Relaxed structures: P4/nmm BiOCl(001) on Pnma Sb2S3(101)

4 cells of BiOCl(001) on 1 of Sb2S3(101), with [100] along [010]; the film is strained by +2.9% and −1.4% in the plane and −0.8% along its normal. The learned potential PET-MAD placed the film on the substrate, for up to three pairs of terminations. DFT then relaxed up to 6 Å on each side of the interface, with the rest of the substrate held and the rest of the film rigid, and the same atoms of each slab alone.

The interface (24 Bi, 24 Cl, 24 O, 36 S and 24 Sb atoms), relaxed in r2SCAN+rVV10:
132
Lattice="3.8389 0 0 0 16.0262 0 0 0 60.48" pbc="T T F"
S 2.878 14.323 7.178
S 0.963 11.507 8.498
Sb 0.959 13.998 8.755
S 0.954 8.05 8.896
Sb 2.872 6.458 9.248
Sb 2.887 10.725 10.189
S 0.957 4.126 10.266
Sb 2.879 2.115 10.749
S 2.88 12.975 11.149
S 0.958 0.448 11.534
S 2.874 6.793 11.709
S 0.963 10.221 12.274
Sb 0.95 5.087 12.528
S 2.881 3.066 13.006
Sb 0.956 12.537 13.108
Sb 0.96 0.814 14.045
S 2.879 15.173 14.183
Sb 2.879 9.296 14.504
S 2.879 11.801 14.83
S 2.879 6.206 15.156
S 0.96 9.19 16.174
S 0.96 3.594 16.5
Sb 0.96 6.1 16.826
S 0.96 0.222 17.146
Sb 2.879 14.581 17.285
Sb 2.879 2.832 18.209
S 0.96 12.333 18.292
Sb 2.879 10.304 18.761
S 2.879 5.137 19.094
S 0.96 8.61 19.557
S 2.879 14.956 19.784
S 0.96 2.402 20.247
Sb 0.96 13.263 20.58
S 2.879 11.233 21.049
Sb 0.96 4.708 21.132
Sb 0.96 8.985 22.056
S 2.879 7.317 22.195
Sb 2.879 1.44 22.515
S 2.879 3.946 22.841
S 2.879 14.377 23.168
S 0.96 1.334 24.185
S 0.96 11.765 24.512
Sb 0.96 14.271 24.838
S 0.96 8.393 25.158
Sb 2.879 6.726 25.297
Sb 2.881 10.986 26.183
S 0.94 4.434 26.392
Sb 2.861 2.419 26.867
S 2.89 13.25 27.159
S 0.934 0.717 27.685
S 2.862 7.043 27.807
S 0.985 10.475 28.103
Sb 0.942 5.37 28.661
S 2.858 3.376 29.136
Sb 1.003 12.672 29.22
Sb 2.932 9.254 30.121
Sb 0.918 0.984 30.169
S 2.835 15.398 30.391
S 2.893 11.724 30.829
S 1.034 8.306 31.459
Cl 3.139 2.001 33.455
Cl 3.117 5.966 33.526
Cl 3.167 14.026 33.623
Cl 3.119 10.092 33.728
Bi 1.229 0.008 34.939
Bi 1.223 4.038 34.899
Bi 1.214 8.049 34.893
Bi 1.225 12.056 34.963
O 1.223 2.021 36.121
O 1.216 6.01 36.112
O 3.147 0.031 36.179
O 3.139 4.017 36.153
O 3.135 8.015 36.162
O 1.217 10.03 36.16
O 3.143 12.054 36.227
O 1.228 14.064 36.171
Bi 3.144 2.034 37.39
Bi 3.137 6.031 37.378
Bi 3.139 10.026 37.409
Bi 3.146 14.047 37.435
Cl 1.221 0.018 38.72
Cl 1.221 4.025 38.72
Cl 1.221 8.031 38.72
Cl 1.221 12.038 38.72
Cl 3.144 2.021 40.879
Cl 3.144 6.027 40.879
Cl 3.144 10.034 40.879
Cl 3.144 14.04 40.879
Bi 1.225 0.018 42.199
Bi 1.225 4.024 42.199
Bi 1.225 8.031 42.199
Bi 1.225 12.037 42.199
O 1.222 2.02 43.43
O 1.222 6.027 43.43
O 1.222 10.033 43.43
O 1.222 14.04 43.43
O 3.144 0.018 43.466
O 3.144 4.024 43.466
O 3.144 8.031 43.466
O 3.144 12.037 43.466
Bi 3.141 2.022 44.697
Bi 3.141 6.028 44.697
Bi 3.141 10.035 44.697
Bi 3.141 14.041 44.697
Cl 1.221 0.018 46.017
Cl 1.221 4.025 46.017
Cl 1.221 8.031 46.017
Cl 1.221 12.038 46.017
Cl 3.144 2.021 48.175
Cl 3.144 6.027 48.175
Cl 3.144 10.034 48.175
Cl 3.144 14.04 48.175
Bi 1.218 0.024 49.499
Bi 1.218 4.03 49.499
Bi 1.218 8.037 49.499
Bi 1.218 12.043 49.499
O 1.218 2.024 50.717
O 1.218 6.03 50.717
O 1.218 10.037 50.717
O 1.218 14.044 50.717
O 3.135 0.021 50.759
O 3.135 4.028 50.759
O 3.135 8.034 50.759
O 3.135 12.041 50.759
Bi 3.134 2.018 51.98
Bi 3.134 6.025 51.98
Bi 3.134 10.031 51.98
Bi 3.134 14.038 51.98
Cl 1.217 0.028 53.346
Cl 1.217 4.035 53.346
Cl 1.217 8.041 53.346
Cl 1.217 12.048 53.346

The strained slab of P4/nmm BiOCl(001) alone (24 Bi, 24 Cl and 24 O atoms), relaxed in r2SCAN+rVV10:
72
Lattice="3.8389 0 0 0 16.0262 0 0 0 33.6" pbc="T T F"
Cl 3.154 2.024 6.902
Cl 3.154 6.03 6.902
Cl 3.154 10.037 6.902
Cl 3.154 14.043 6.902
Bi 1.231 0.014 8.265
Bi 1.231 4.021 8.265
Bi 1.231 8.028 8.265
Bi 1.231 12.034 8.265
O 3.153 0.015 9.527
O 1.233 2.022 9.488
O 3.153 4.021 9.527
O 1.233 6.029 9.488
O 3.153 8.028 9.527
O 1.233 10.035 9.488
O 3.153 12.035 9.527
O 1.233 14.042 9.488
Bi 3.152 2.022 10.747
Bi 3.152 6.029 10.747
Bi 3.152 10.036 10.747
Bi 3.152 14.042 10.747
Cl 1.235 0.013 12.072
Cl 1.235 4.019 12.072
Cl 1.235 8.026 12.072
Cl 1.235 12.032 12.072
Cl 3.158 2.015 14.231
Cl 3.158 6.022 14.231
Cl 3.158 10.028 14.231
Cl 3.158 14.035 14.231
Bi 1.238 0.012 15.551
Bi 1.238 4.019 15.551
Bi 1.238 8.025 15.551
Bi 1.238 12.032 15.551
O 3.158 0.012 16.818
O 1.235 2.015 16.782
O 3.158 4.019 16.818
O 1.235 6.021 16.782
O 3.158 8.025 16.818
O 1.235 10.028 16.782
O 3.158 12.032 16.818
O 1.235 14.034 16.782
Bi 3.155 2.016 18.049
Bi 3.155 6.022 18.049
Bi 3.155 10.029 18.049
Bi 3.155 14.036 18.049
Cl 1.235 0.013 19.369
Cl 1.235 4.019 19.369
Cl 1.235 8.026 19.369
Cl 1.235 12.032 19.369
Cl 3.158 2.015 21.527
Cl 3.158 6.022 21.527
Cl 3.158 10.028 21.527
Cl 3.158 14.035 21.527
Bi 1.231 0.018 22.851
Bi 1.231 4.025 22.851
Bi 1.231 8.031 22.851
Bi 1.231 12.038 22.851
O 3.149 0.016 24.111
O 1.232 2.018 24.069
O 3.149 4.022 24.111
O 1.232 6.025 24.069
O 3.149 8.029 24.111
O 1.232 10.031 24.069
O 3.149 12.035 24.111
O 1.232 14.038 24.069
Bi 3.148 2.013 25.332
Bi 3.148 6.019 25.332
Bi 3.148 10.025 25.332
Bi 3.148 14.032 25.332
Cl 1.23 0.022 26.698
Cl 1.23 4.029 26.698
Cl 1.23 8.036 26.698
Cl 1.23 12.042 26.698
